Relaxed point defects in LaB3O6 (C2/c)

Each is one defect in a periodic cell, named by the atoms that it adds and removes. Nearby atoms may have rearranged, and its site needn't be the most stable one. Unless it was free, the lattice is the bulk crystal's, which may come from another functional.

One O vacancy (B24La8O47, charge +2), loosely relaxed in r2SCAN:
79
Lattice="-9.9432 0 0.0143 3.9217 -8.1776 -5.2022 -3.9217 -8.1776 5.2022" pbc="T T T"
B 0.861 -8.714 -4.762
O -5.831 -8.971 -4.017
La 2.918 -6.492 -4.034
B 2.908 -9.916 -3.891
O 1.727 -9.038 -3.669
B -5.179 -8.867 -2.797
O -6.882 -10.682 -2.651
O -1.98 -6.685 -2.672
O -1.016 -8.912 -2.569
O -5.956 -4.838 -2.594
O -0.07 -11.583 -2.546
O -4.136 -9.674 -2.497
O 0.899 -5.57 -2.497
B -6.038 -11.689 -2.194
B -1.114 -7.649 -2.211
B -6.033 -3.559 -2.19
O -5.615 -7.827 -1.963
O -2.811 -11.309 -1.494
O -2.784 -3.156 -1.457
La -4.014 -13.899 -1.347
B -3.997 -10.461 -1.266
La 0.964 -9.89 -1.284
B 0.615 -6.105 -1.264
B -3.972 -2.259 -1.295
O -0.196 -7.218 -1.177
La -3.896 -5.609 -1.244
O -5.178 -11.353 -1.114
O -5.15 -3.172 -1.145
B -6.178 -7.826 -0.622
B -1.949 -11.68 -0.437
B -1.879 -3.478 -0.416
O -6.933 -8.824 -0.183
O -8.823 -5.7 -0.063
O -2.981 -15.637 -0.011
O -6.051 -14.816 0.044
O -8.88 -13.834 -0.012
O -2.057 -12.936 0.014
O -7.936 -11.599 -0.002
O -1.069 -10.735 0.045
O -3.912 -9.706 -0.032
O -2.949 -7.483 -0.033
O -5.881 -6.637 -0.014
O -1.871 -4.76 -0.024
O -7.986 -3.412 -0.028
O -3.891 -1.533 -0.036
O -6.937 -0.717 -0.004
O -1.077 -2.454 0.064
B -8.011 -12.85 0.447
B -3.024 -8.738 0.424
B -7.98 -4.665 0.391
O -4.761 -13.225 1.119
O -9.713 -9.129 1.127
O -4.715 -5.013 1.125
B -5.96 -14.094 1.289
La -5.963 -10.609 1.289
B -10.91 -10.005 1.31
B -5.905 -5.921 1.263
La -5.955 -2.471 1.293
La -10.957 -6.575 1.403
O -7.092 -5.047 1.397
O -7.14 -13.211 1.501
O -2.144 -9.102 1.473
B -3.907 -12.782 2.124
B -8.87 -8.745 2.197
B -3.886 -4.652 2.207
O -10.83 -10.774 2.537
O -4.879 -8.863 2.538
O -5.865 -6.662 2.498
O -9.887 -4.758 2.543
O -3.982 -11.541 2.567
O -7.966 -9.688 2.666
O -9 -7.5 2.656
O -3.005 -5.613 2.682
B -4.993 -7.617 2.984
O -11.722 -7.277 3.747
La -12.867 -9.784 3.91
B -12.889 -6.378 3.924
O -4.158 -7.232 4.069
B -10.813 -7.633 4.782

One O vacancy (B24La8O47, charge +1, atomic moments summing to 0.5 μB), loosely relaxed in r2SCAN:
79
Lattice="-9.9432 0 0.0143 3.9217 -8.1776 -5.2022 -3.9217 -8.1776 5.2022" pbc="T T T"
B 0.847 -8.721 -4.768
O -5.822 -8.977 -4.007
B 2.921 -9.921 -3.899
La 2.837 -6.503 -3.91
O 1.733 -9.06 -3.702
B -5.165 -8.867 -2.79
O -1.993 -6.663 -2.66
O -0.032 -11.553 -2.57
O -6.876 -10.671 -2.646
O -1.027 -8.886 -2.637
O 0.868 -5.602 -2.579
O -5.968 -4.833 -2.568
O -4.122 -9.679 -2.501
B -6.039 -11.684 -2.19
B -1.11 -7.634 -2.21
B -6.036 -3.552 -2.183
O -5.576 -7.827 -1.95
O -2.789 -11.31 -1.503
O -2.771 -3.14 -1.468
B 0.902 -6.348 -1.359
La -4.021 -13.882 -1.337
B -3.977 -10.467 -1.272
La 0.97 -9.796 -1.287
B -3.969 -2.261 -1.303
O -0.21 -7.268 -1.171
La -3.9 -5.612 -1.233
O -5.164 -11.355 -1.12
O -5.144 -3.17 -1.149
B -6.206 -7.811 -0.629
B -1.93 -11.68 -0.437
B -1.889 -3.468 -0.409
O -6.873 -8.859 -0.159
O -8.823 -5.7 -0.1
O -3.021 -15.638 0.004
O -8.914 -13.825 -0.007
O -2.048 -12.932 0.012
O -7.95 -11.588 -0.003
O -1.055 -10.723 0.036
O -3.891 -9.725 -0.032
O -2.968 -7.485 -0.021
O -5.89 -6.631 -0.003
O -1.95 -4.728 0.031
O -7.95 -3.426 -0.042
O -3.898 -1.54 -0.047
O -6.933 -0.712 -0.016
O -6.068 -14.801 0.055
O -1.048 -2.468 0.06
B -8.048 -12.839 0.445
B -3.023 -8.743 0.429
B -7.991 -4.696 0.367
O -4.815 -13.175 1.128
O -9.703 -9.119 1.127
O -4.74 -4.992 1.141
B -5.989 -14.073 1.302
La -5.955 -10.632 1.303
B -10.9 -9.996 1.302
La -10.924 -6.547 1.326
B -5.925 -5.915 1.276
La -5.948 -2.479 1.282
O -7.115 -5.053 1.416
O -7.188 -13.21 1.514
O -2.134 -9.096 1.472
B -3.931 -12.799 2.16
B -8.861 -8.738 2.198
B -3.88 -4.636 2.208
O -10.823 -10.766 2.529
O -4.881 -8.861 2.54
O -5.875 -6.663 2.508
O -3.989 -11.55 2.605
O -9.9 -4.754 2.554
O -7.959 -9.683 2.664
O -8.99 -7.494 2.658
O -3.024 -5.614 2.686
B -4.995 -7.615 2.996
O -11.731 -7.265 3.75
La -12.861 -9.793 3.893
B -2.969 -6.374 3.921
O -4.171 -7.242 4.085
B -10.824 -7.62 4.78

One La vacancy (B24La7O48, charge -3), loosely relaxed in r2SCAN:
79
Lattice="-9.9432 0 0.0143 3.9217 -8.1776 -5.2022 -3.9217 -8.1776 5.2022" pbc="T T T"
B 0.922 -8.765 -4.777
O -5.792 -9.169 -4.092
B 2.944 -9.972 -3.905
O 1.737 -9.172 -3.704
B -4.977 -8.766 -3.018
O -5.735 -4.623 -2.767
O -1.991 -6.656 -2.657
O -0.015 -11.583 -2.616
O -6.889 -10.747 -2.635
O -4.078 -9.769 -2.596
O -0.997 -8.85 -2.614
O -5 -7.588 -2.449
O 0.828 -5.621 -2.437
B -6.012 -11.715 -2.172
B -1.113 -7.602 -2.156
O -2.73 -11.266 -1.532
O -2.843 -3.179 -1.476
La -4.107 -5.752 -1.416
B -3.955 -10.459 -1.339
La -8.932 -9.782 -1.31
O -7.908 -7.345 -1.318
B 0.947 -6.379 -1.263
B -4.019 -2.281 -1.257
La -3.868 -13.931 -1.173
O -5.133 -11.358 -1.118
O -0.303 -7.235 -1.066
O -5.245 -3.089 -1.065
B -1.981 -11.644 -0.369
B -6.932 -7.641 -0.388
B -1.963 -3.539 -0.422
O -8.796 -13.802 -0.159
O -2.976 -15.76 -0.136
O -3.88 -9.712 -0.087
O -7.953 -11.545 0.014
O -1.046 -10.687 0.043
O -6.887 -8.919 0.025
O -2.997 -7.464 -0.004
O -8.908 -5.627 0.026
O -2.035 -4.794 0.003
O -7.961 -3.405 0.021
O -1.086 -2.575 0.044
O -3.9 -1.588 -0.001
O -6.977 -0.674 0.017
O -5.991 -14.83 0.063
O -6.083 -6.635 0.068
O -2.241 -12.799 0.173
B -8.042 -12.837 0.398
B -3.043 -8.725 0.401
B -8.033 -4.657 0.473
O -9.725 -9.083 1.146
O -4.769 -5.01 1.099
O -4.768 -13.199 1.169
B -5.95 -14.074 1.305
La -5.94 -10.688 1.313
B -0.979 -9.969 1.297
La -0.977 -6.534 1.293
B -5.951 -5.893 1.306
La -5.946 -2.451 1.302
O -7.129 -13.196 1.443
O -2.172 -9.082 1.463
O -7.131 -5.009 1.513
B -3.866 -4.657 2.135
B -3.855 -12.836 2.212
B -8.856 -8.727 2.207
O -5.819 -6.634 2.546
O -3.945 -11.546 2.596
O -10.855 -10.691 2.561
O -5.018 -8.919 2.585
O -8.903 -7.467 2.614
O -2.987 -5.626 2.581
O -9.864 -4.792 2.602
O -8.015 -9.712 2.693
B -9.917 -11.645 2.975
B -4.968 -7.642 2.997
O -11.594 -7.238 3.67
La -2.984 -9.785 3.912
O -3.988 -7.345 3.921
B -12.842 -6.381 3.868
B -10.785 -7.603 4.763

One B vacancy (B23La8O48, charge -3), loosely relaxed in r2SCAN:
79
Lattice="-9.9432 0 0.0143 3.9217 -8.1776 -5.2022 -3.9217 -8.1776 5.2022" pbc="T T T"
B 0.9 -8.741 -4.777
O -5.821 -9.115 -4.062
B 2.94 -10.01 -3.901
La -7.003 -6.494 -3.882
O 1.761 -9.111 -3.726
B -4.962 -8.74 -3.013
O 0.052 -11.537 -2.81
O -6.913 -10.761 -2.656
O -1.022 -8.814 -2.678
O -1.952 -6.587 -2.663
O -5.031 -7.462 -2.623
O 0.923 -5.601 -2.554
O -5.959 -4.802 -2.551
O -4.091 -9.679 -2.496
B -6.06 -11.735 -2.188
B -1.104 -7.578 -2.194
B -6.147 -3.533 -2.068
O -2.831 -11.37 -1.538
O -7.775 -7.25 -1.458
O -2.8 -3.195 -1.462
La -4.013 -13.894 -1.286
B -3.983 -10.478 -1.282
B -8.955 -6.36 -1.286
La -3.968 -5.711 -1.298
B -3.997 -2.302 -1.306
La 0.886 -9.802 -1.191
O -0.212 -7.21 -1.174
O -5.183 -11.369 -1.127
O -5.153 -3.191 -1.051
B -1.839 -11.715 -0.52
B -6.848 -7.664 -0.474
O -2.88 -7.591 -0.35
B -1.923 -3.559 -0.398
O -0.891 -10.852 -0.242
O -6.779 -8.949 -0.165
O -7.862 -11.599 -0.071
O -8.887 -5.611 -0.054
O -3.887 -1.505 -0.091
O -2.955 -15.639 0.036
O -8.906 -13.777 -0.033
O -2.029 -12.984 -0.037
O -3.871 -9.786 -0.005
O -1.999 -4.823 0.031
O -6.033 -14.765 0.081
O -6.015 -6.694 0.063
O -1.074 -2.582 0.07
O -6.964 -0.638 0.091
O -8.034 -3.361 0.222
B -8.011 -12.82 0.414
B -3.084 -8.692 0.429
B -8.053 -4.655 0.501
O -9.352 -8.678 0.95
O -4.752 -13.169 1.126
O -4.764 -5.096 1.128
B -5.953 -14.032 1.31
La -5.95 -10.642 1.316
La -0.979 -6.774 1.296
B -5.955 -5.954 1.309
La -5.95 -2.427 1.303
O -7.153 -13.169 1.489
O -7.143 -5.095 1.495
O -2.556 -8.679 1.669
B -3.851 -4.653 2.116
B -3.896 -12.822 2.203
B -8.824 -8.691 2.19
O -8.029 -9.781 2.622
O -5.897 -6.695 2.554
O -9.905 -4.823 2.59
O -4.046 -11.603 2.692
O -3.014 -5.607 2.671
O -5.125 -8.947 2.785
O -11.015 -10.846 2.856
O -9.033 -7.592 2.971
B -5.058 -7.662 3.092
La -12.799 -9.812 3.81
O -11.693 -7.209 3.79
B -2.948 -6.359 3.901
O -4.131 -7.245 4.073
B -10.8 -7.578 4.812

One B vacancy (B23La8O48, charge -2, atomic moments summing to 0.9 μB), loosely relaxed in r2SCAN:
79
Lattice="-9.9432 0 0.0143 3.9217 -8.1776 -5.2022 -3.9217 -8.1776 5.2022" pbc="T T T"
B 0.897 -8.756 -4.775
O -5.817 -9.131 -4.067
B 2.939 -10.024 -3.899
La -6.996 -6.547 -3.88
O 1.757 -9.127 -3.721
B -4.958 -8.756 -3.014
O -0.021 -11.555 -2.655
O -1.96 -6.614 -2.666
O -6.912 -10.77 -2.649
O -1.025 -8.846 -2.634
O -5.031 -7.484 -2.609
O 0.938 -5.602 -2.555
O -5.932 -4.798 -2.612
O -4.084 -9.704 -2.513
B -6.051 -11.745 -2.188
B -1.107 -7.595 -2.184
B -6.073 -3.536 -2.166
O -2.79 -11.332 -1.488
O -7.77 -7.258 -1.462
O -2.825 -3.209 -1.455
La -4.039 -13.908 -1.294
B -3.986 -10.461 -1.273
B -8.952 -6.361 -1.29
La -3.947 -5.749 -1.293
B -3.994 -2.283 -1.315
La -9.031 -9.777 -1.166
O -0.206 -7.213 -1.178
O -5.161 -11.382 -1.133
O -5.195 -3.149 -1.099
B -6.838 -7.652 -0.472
B -1.908 -11.717 -0.419
B -1.933 -3.567 -0.397
O -2.866 -7.59 -0.331
O -6.768 -8.94 -0.167
O -8.873 -5.619 -0.055
O -3.895 -1.527 -0.075
O -2.953 -15.661 0.022
O -8.919 -13.779 -0.032
O -2.05 -12.981 0.028
O -7.922 -11.578 -0.022
O -1.035 -10.779 -0.018
O -3.902 -9.759 -0.007
O -1.998 -4.832 0.024
O -6.96 -0.673 0.043
O -6.027 -14.794 0.084
O -6.019 -6.665 0.064
O -7.96 -3.378 0.063
O -1.077 -2.591 0.065
B -8.032 -12.821 0.431
B -3.095 -8.689 0.443
B -8.026 -4.649 0.444
O -9.33 -8.687 0.935
O -4.756 -13.182 1.137
O -4.763 -5.049 1.132
B -5.955 -14.051 1.309
La -5.941 -10.64 1.31
La -0.983 -6.759 1.294
B -5.955 -5.918 1.309
La -5.951 -2.442 1.314
O -7.15 -13.18 1.481
O -7.144 -5.046 1.486
O -2.576 -8.692 1.688
B -3.875 -12.823 2.186
B -8.81 -8.687 2.178
B -3.88 -4.649 2.171
O -3.984 -11.583 2.644
O -10.868 -10.775 2.631
O -7.997 -9.756 2.623
O -5.893 -6.666 2.553
O -9.909 -4.832 2.593
O -3.029 -5.616 2.671
O -5.14 -8.939 2.788
O -9.046 -7.595 2.958
B -5.069 -7.65 3.089
La -2.89 -9.782 3.782
O -11.7 -7.212 3.793
B -2.952 -6.36 3.905
O -4.136 -7.255 4.077
B -10.799 -7.596 4.8

One interstitial La atom (B24La9O48, charge +3), loosely relaxed in r2SCAN:
81
Lattice="-9.9432 0 0.0143 3.9217 -8.1776 -5.2022 -3.9217 -8.1776 5.2022" pbc="T T T"
B 0.889 -8.764 -4.824
O -5.732 -8.96 -4.149
B -6.867 -9.797 -3.983
La 2.913 -6.459 -3.943
O 1.777 -9.103 -3.756
B -4.936 -8.674 -2.993
B -0.15 -4.73 -2.838
O -6.788 -10.506 -2.651
O -0.967 -8.898 -2.653
O -1.936 -6.645 -2.719
O -5.939 -4.796 -2.643
O -4.122 -9.686 -2.542
O -5.075 -7.455 -2.5
O 0.856 -5.586 -2.527
B -6.082 -11.635 -2.198
B -1.081 -7.629 -2.245
B -6.042 -3.549 -2.19
O -0.668 -12.108 -1.954
O -0.494 -3.651 -2.03
O -2.776 -3.134 -1.598
O -2.812 -11.283 -1.534
O -7.782 -7.203 -1.461
La -3.985 -5.745 -1.384
B -3.984 -10.479 -1.305
B 0.969 -6.347 -1.3
B -3.977 -2.317 -1.308
La -3.962 -13.828 -1.21
O -5.147 -11.459 -1.202
O -0.216 -7.263 -1.164
La -9.04 -9.606 -1.05
O -5.17 -3.178 -1.141
B -1.532 -3.556 -0.943
B -1.651 -11.805 -0.751
B -6.932 -7.565 -0.401
O -7.934 -11.586 -0.184
O -1.835 -4.773 -0.202
O -2.984 -15.717 -0.116
O -8.844 -13.837 -0.088
O -1.991 -12.991 -0.08
O -4.011 -9.733 -0.064
O -5.999 -14.749 0.017
O -0.971 -10.746 0.018
O -2.95 -7.535 -0.047
O -8.928 -5.623 -0.038
O -8.005 -3.376 -0.001
O -0.978 -2.499 0.017
O -3.832 -1.679 0.024
O -6.935 -0.645 0.007
O -7.09 -8.794 0.102
O -6.016 -6.642 0.073
B -8.005 -12.826 0.335
B -3.099 -8.788 0.39
B -8.08 -4.639 0.411
O -4.788 -4.883 1.092
O -4.776 -13.08 1.181
O -9.803 -9.068 1.23
La -0.944 -6.719 1.244
B -5.991 -5.773 1.158
B -5.968 -14.024 1.266
La -6.046 -10.587 1.263
B -1.044 -10.076 1.283
La -6.122 -2.419 1.317
O -7.148 -13.145 1.42
O -2.248 -9.213 1.45
O -7.187 -5.03 1.458
La -2.574 -3.617 1.599
B -8.874 -8.686 2.257
O -5.046 -8.783 2.511
B -4.497 -5.177 2.538
O -10.338 -4.654 2.498
O -10.893 -10.798 2.55
O -8.9 -7.397 2.6
O -5.537 -6.331 2.602
O -3.153 -5.733 2.638
O -8.023 -9.653 2.724
B -4.934 -7.59 3.039
O -11.629 -7.245 3.68
La -12.822 -9.752 3.899
B -12.834 -6.443 3.915
O -4.051 -7.366 4.096
B -10.761 -7.572 4.756

One interstitial La atom (B24La9O48, charge +2, atomic moments summing to 0.6 μB), loosely relaxed in r2SCAN:
81
Lattice="-9.9432 0 0.0143 3.9217 -8.1776 -5.2022 -3.9217 -8.1776 5.2022" pbc="T T T"
O -5.667 -8.997 -4.165
B -6.842 -9.806 -4.013
La 2.885 -6.478 -3.934
O 1.86 -9.023 -3.826
B -4.907 -8.684 -2.998
B -0.158 -4.706 -2.853
O -6.764 -10.496 -2.668
O -1.98 -6.574 -2.698
O -1.038 -8.813 -2.649
O -5.973 -4.805 -2.608
O -4.072 -9.673 -2.535
O -5.081 -7.467 -2.5
O 0.836 -5.579 -2.542
B -6.05 -11.607 -2.195
B -1.128 -7.558 -2.226
B -6.029 -3.545 -2.179
O -0.469 -3.624 -2.05
O -0.696 -12.24 -1.857
O -2.741 -3.078 -1.652
O -2.798 -11.291 -1.527
O -7.808 -7.181 -1.461
La -3.994 -5.723 -1.371
B -3.954 -10.466 -1.301
B 0.947 -6.318 -1.299
B -3.944 -2.297 -1.333
La -3.997 -13.808 -1.214
O -5.136 -11.415 -1.183
La 0.864 -9.581 -1.17
O -0.248 -7.211 -1.156
O -5.123 -3.189 -1.152
B -1.54 -3.539 -0.952
B -1.66 -11.84 -0.715
B -6.939 -7.567 -0.422
O -7.948 -11.62 -0.273
O -1.865 -4.76 -0.271
O -3.021 -15.689 -0.135
O -8.873 -13.866 -0.076
O -3.985 -9.726 -0.057
O -6.027 -14.741 0.036
O -2.064 -12.983 0.002
O -0.971 -10.765 0.028
O -7.064 -8.808 0.044
O -2.949 -7.525 -0.037
O -8.938 -5.587 -0.045
O -7.921 -3.385 0.001
O -0.944 -2.518 0.012
O -3.788 -1.662 -0.01
O -6.876 -0.672 0.006
O -6.03 -6.641 0.069
B -8.033 -12.831 0.297
B -2.999 -0.57 0.344
B -3.085 -8.781 0.404
B -8.058 -4.637 0.422
O -4.809 -4.914 1.132
O -4.806 -13.059 1.175
La -6.052 -10.596 1.217
O -9.812 -9.052 1.206
La -0.955 -6.682 1.245
B -6.006 -5.799 1.178
B -6.004 -13.988 1.27
B -1.025 -10.066 1.274
O -7.187 -13.112 1.403
La -6.008 -2.408 1.356
O -2.236 -9.205 1.46
O -7.205 -5.064 1.484
La -2.565 -3.691 1.699
B -8.896 -8.678 2.235
O -5.036 -8.821 2.504
O -10.251 -4.652 2.526
O -10.858 -10.778 2.556
O -8.924 -7.392 2.598
O -5.573 -6.393 2.613
B -4.52 -5.238 2.581
O -8.036 -9.642 2.692
O -3.185 -5.825 2.655
B -4.954 -7.637 3.052
O -11.65 -7.286 3.716
La -12.79 -9.78 3.908
B -12.864 -6.497 3.939
O -4.088 -7.413 4.128
B -10.756 -7.593 4.776

O in place of one La atom (B24La7O49, charge +1, atomic moments summing to 1.7 μB), loosely relaxed in r2SCAN:
80
Lattice="-9.9432 0 0.0143 3.9217 -8.1776 -5.2022 -3.9217 -8.1776 5.2022" pbc="T T T"
O -5.772 -9.244 -4.015
B -6.989 -10.073 -3.882
O 1.719 -9.262 -3.768
B -4.917 -8.892 -2.985
B -0.032 -4.648 -2.948
O -6.927 -10.806 -2.621
O -0.989 -8.9 -2.645
O -1.977 -6.686 -2.65
O -0.088 -11.624 -2.479
O -3.992 -9.843 -2.521
O -4.939 -7.681 -2.445
O 0.699 -5.628 -2.398
B -1.103 -7.653 -2.17
B -6.048 -11.758 -2.14
O -2.756 -3.182 -1.518
O -7.88 -7.293 -1.37
B -3.96 -2.369 -1.377
La -3.982 -13.924 -1.27
O -2.76 -11.506 -1.334
La -8.903 -9.761 -1.315
La -3.998 -5.778 -1.321
O -5.14 -3.357 -1.345
B -3.963 -10.54 -1.246
B 0.912 -6.401 -1.24
O -5.151 -11.386 -1.099
O -0.291 -7.314 -1.064
B -1.77 -11.608 -0.384
B -6.932 -7.592 -0.401
B -1.911 -3.579 -0.444
O -8.8 -13.748 -0.192
O -3.061 -15.865 -0.108
O -3.051 -7.484 -0.071
O -7.904 -3.444 -0.079
O -3.968 -1.682 -0.09
O -7.913 -11.541 0.031
O -3.858 -9.763 -0.047
O -6.907 -8.87 0.016
O -8.931 -5.651 0.042
O -2.051 -4.833 -0.029
O -6.974 -0.717 0.047
O -5.999 -14.856 0.071
O -1.536 -12.931 0.06
O -1.053 -10.581 0.089
O -6.075 -6.594 0.059
O -1.02 -2.647 0.057
B -7.996 -12.839 0.385
B -3.07 -8.722 0.401
B -8.037 -4.669 0.434
B -3.06 -0.736 0.41
O -4.78 -4.964 1.107
O -4.791 -13.191 1.158
O -9.729 -8.984 1.169
B -5.963 -14.108 1.312
La -5.928 -10.638 1.293
B -10.934 -9.811 1.332
La -0.994 -6.534 1.314
B -5.966 -5.861 1.311
La -5.953 -2.521 1.299
O -7.168 -13.243 1.47
O -1.322 -13.061 1.496
O -2.184 -8.983 1.471
O -7.163 -4.991 1.517
O -9.929 -12.721 2.06
B -8.83 -8.72 2.226
B -3.902 -4.669 2.194
O -3.946 -11.52 2.569
O -10.85 -10.555 2.587
O -7.999 -9.75 2.636
O -4.984 -8.861 2.552
O -5.838 -6.592 2.565
O -3.028 -5.669 2.58
O -8.863 -7.493 2.724
O -9.88 -4.842 2.657
B -9.997 -11.558 2.848
B -4.98 -7.597 3.005
O -11.641 -7.28 3.718
La -2.995 -9.763 3.944
B -2.918 -6.395 3.864
O -4.043 -7.327 3.994
B -10.801 -7.64 4.793

O in place of one La atom (B24La7O49, charge -1), loosely relaxed in r2SCAN:
80
Lattice="-9.9432 0 0.0143 3.9217 -8.1776 -5.2022 -3.9217 -8.1776 5.2022" pbc="T T T"
O -5.767 -9.257 -4.04
B 2.936 -10.035 -3.918
O 1.709 -9.24 -3.778
B -4.917 -8.857 -2.993
O -1.972 -6.649 -2.666
O -6.955 -10.811 -2.649
O -1.014 -8.87 -2.642
O -6.478 -4.749 -2.639
O -0.091 -11.624 -2.516
O -4.012 -9.886 -2.541
O -4.901 -7.658 -2.461
O 0.772 -5.619 -2.448
B -1.104 -7.617 -2.18
B -6.059 -11.737 -2.145
O -2.813 -3.173 -1.518
La -8.899 -9.739 -1.36
O -7.879 -7.306 -1.371
La -4.034 -5.837 -1.368
O -2.837 -11.534 -1.253
B -4.021 -10.523 -1.25
B 0.944 -6.382 -1.284
O -5.208 -3.336 -1.274
B -4.002 -2.34 -1.334
La -3.958 -14.018 -1.22
O -5.227 -11.329 -1.068
O -0.283 -7.274 -1.088
B -1.94 -3.563 -0.465
B -6.936 -7.605 -0.401
O -3.061 -15.825 -0.164
O -8.679 -13.801 -0.217
B -1.906 -11.55 -0.249
O -3.887 -9.716 -0.057
O -2.041 -4.823 -0.06
O -7.859 -3.436 -0.127
O -3.984 -1.681 -0.056
O -7.963 -11.511 0.025
O -1.049 -10.552 0.016
O -6.913 -8.876 0.028
O -3.013 -7.454 -0.05
O -8.896 -5.626 0.008
O -1.049 -2.627 0.026
O -6.972 -0.705 0.024
O -6.029 -14.829 0.061
O -6.08 -6.602 0.06
B -7.965 -12.814 0.343
B -3.063 -8.702 0.389
B -8 -4.655 0.408
B -3.062 -0.665 0.379
O -1.966 -12.715 0.54
O -4.772 -13.184 1.137
O -10.574 -13.04 1.124
O -9.719 -8.986 1.126
O -4.756 -4.984 1.081
B -5.957 -14.07 1.301
La -5.955 -10.633 1.319
B -0.967 -9.808 1.274
La -0.961 -6.503 1.268
B -5.95 -5.856 1.301
La -5.947 -2.492 1.309
O -2.175 -9 1.448
O -7.147 -13.177 1.463
O -7.135 -4.966 1.5
B -3.914 -12.824 2.231
B -8.838 -8.703 2.197
B -3.877 -4.665 2.156
O -10.837 -10.573 2.519
O -2.973 -5.638 2.547
O -3.959 -11.527 2.588
O -5.015 -8.865 2.594
O -8.868 -7.451 2.627
O -5.823 -6.577 2.559
O -9.848 -4.815 2.646
O -8.05 -9.734 2.664
B -10.129 -11.602 3
B -4.972 -7.591 3.01
O -11.598 -7.3 3.646
B -12.807 -6.393 3.83
La -3.028 -9.747 3.936
O -4.004 -7.291 3.954
B -10.798 -7.63 4.764

O in place of one La atom (B24La7O49, charge -3), loosely relaxed in r2SCAN:
80
Lattice="-9.9432 0 0.0143 3.9217 -8.1776 -5.2022 -3.9217 -8.1776 5.2022" pbc="T T T"
O -5.749 -9.224 -4.06
B -6.964 -9.994 -3.867
O 1.777 -9.136 -3.687
B -4.921 -8.819 -2.998
O -5.745 -4.618 -2.79
O -1.976 -6.654 -2.661
O 0.021 -11.574 -2.605
O -6.901 -10.749 -2.612
O -4.023 -9.84 -2.565
O -0.98 -8.852 -2.611
O 0.928 -5.526 -2.452
O -4.929 -7.641 -2.439
B -6.024 -11.715 -2.157
B -1.085 -7.588 -2.17
O -2.838 -3.207 -1.482
O -2.74 -11.398 -1.388
La -4.097 -5.764 -1.432
B -3.961 -10.503 -1.295
La -8.907 -9.764 -1.269
O -7.874 -7.33 -1.335
B 0.993 -6.311 -1.327
B -4.019 -2.339 -1.252
La -3.893 -13.87 -1.163
O -5.155 -11.359 -1.091
O -0.257 -7.204 -1.109
O -5.237 -3.134 -1.051
B -6.923 -7.627 -0.382
B -1.945 -3.556 -0.428
O -8.8 -13.8 -0.176
B -2.125 -11.506 -0.105
O -3.854 -9.716 -0.074
O -7.967 -11.542 0.03
O -6.89 -8.904 0.047
O -2.978 -7.463 -0.015
O -8.867 -5.617 0.02
O -2.011 -4.807 -0.003
O -7.939 -3.387 0.034
O -6.944 -0.688 0.026
O -5.952 -14.848 0.073
O -1.042 -10.676 0.105
O -6.062 -6.622 0.072
O -1.105 -2.568 0.063
O -3.874 -1.699 0.051
O -2.322 -14.802 0.201
B -8.045 -12.841 0.398
B -3.025 -8.714 0.407
B -8.008 -4.644 0.473
B -2.975 -0.749 0.463
O -2.629 -12.359 0.766
O -4.78 -13.18 1.136
O -4.737 -4.996 1.102
O -9.706 -9.058 1.185
B -5.914 -14.052 1.312
La -5.924 -10.727 1.346
La -10.881 -6.533 1.277
B -5.923 -5.881 1.311
La -5.939 -2.504 1.336
O -7.137 -13.212 1.439
B -10.896 -9.931 1.368
O -2.154 -9.054 1.479
O -7.101 -4.983 1.52
B -3.576 -12.7 1.961
B -3.825 -4.647 2.136
B -8.827 -8.701 2.248
O -5.785 -6.611 2.548
O -3.964 -11.485 2.6
O -10.831 -10.661 2.604
O -5.036 -8.911 2.578
O -8.852 -7.432 2.624
O -2.937 -5.616 2.566
O -9.855 -4.775 2.589
O -8.021 -9.704 2.753
B -9.918 -11.655 2.983
B -4.938 -7.633 2.97
O -11.542 -7.226 3.673
B -12.797 -6.386 3.848
La -2.98 -9.82 3.894
O -3.921 -7.376 3.864
B -10.752 -7.614 4.773
O -6.927 -7.816 4.884

O in place of one B atom (B23La8O49, charge -1), loosely relaxed in r2SCAN:
80
Lattice="-9.9432 0 0.0143 3.9217 -8.1776 -5.2022 -3.9217 -8.1776 5.2022" pbc="T T T"
B 0.875 -8.724 -4.771
O -5.858 -9.093 -4.05
B 2.918 -9.993 -3.886
La -6.924 -6.494 -3.884
O 1.707 -9.155 -3.717
B -4.938 -8.74 -3.038
O -4.929 -7.459 -2.683
O -1.813 -6.72 -2.653
O -0.082 -11.628 -2.643
O -6.936 -10.75 -2.633
O -4.131 -9.74 -2.522
O -1.024 -8.979 -2.54
O 1.002 -5.656 -2.532
O -6.027 -4.801 -2.485
B -6.038 -11.717 -2.208
B -1.017 -7.696 -2.164
B -6.091 -3.524 -2.131
O -2.859 -11.367 -1.468
O -7.682 -7.309 -1.493
La -3.877 -5.704 -1.419
O -2.864 -3.105 -1.352
La -3.995 -13.89 -1.28
B -4.045 -10.476 -1.268
La 0.941 -9.854 -1.312
B -8.866 -6.436 -1.303
B -4.049 -2.231 -1.246
O -5.237 -11.366 -1.093
O -0.092 -7.351 -1.144
O -5.245 -3.092 -1.084
O -8.043 -12.46 -0.541
B -6.916 -15.696 -0.366
B -1.968 -11.687 -0.412
B -6.869 -7.706 -0.394
B -1.925 -3.52 -0.394
O -9.007 -13.593 -0.26
O -2.898 -7.543 -0.094
O -8.815 -5.695 -0.057
O -2.878 -15.658 -0.016
O -1.993 -12.942 0.029
O -3.94 -9.738 -0.03
O -7.01 -8.959 0.038
O -1.934 -4.803 -0.038
O -7.972 -3.417 0.019
O -4.005 -1.434 -0.033
O -6.048 -14.743 0.106
O -1.15 -10.677 0.051
O -5.999 -6.757 0.089
O -1.043 -2.568 0.083
O -7.058 -0.606 0.071
O -8.289 -11.419 0.356
B -3.053 -8.766 0.406
B -7.994 -4.69 0.429
O -4.756 -5.043 1.022
O -4.581 -13.252 1.099
O -9.788 -9.097 1.174
B -1.031 -9.982 1.321
La -0.943 -6.569 1.25
B -5.917 -5.942 1.268
La -5.991 -2.454 1.311
B -5.885 -14 1.387
La -6.034 -10.824 1.387
O -2.23 -9.108 1.52
O -7.096 -5.043 1.457
O -6.86 -13.078 1.767
B -3.899 -4.687 2.075
B -3.808 -12.873 2.204
B -8.879 -8.744 2.2
O -3.019 -5.678 2.496
O -9.804 -4.753 2.474
O -10.897 -10.763 2.553
O -8.916 -7.477 2.611
O -5.807 -6.621 2.559
O -3.985 -11.65 2.713
O -8.022 -9.711 2.684
O -4.992 -8.911 2.678
B -4.994 -7.632 3.042
O -11.635 -7.141 3.719
B -2.917 -6.326 3.782
La -2.978 -9.813 3.905
O -4.052 -7.259 4.055
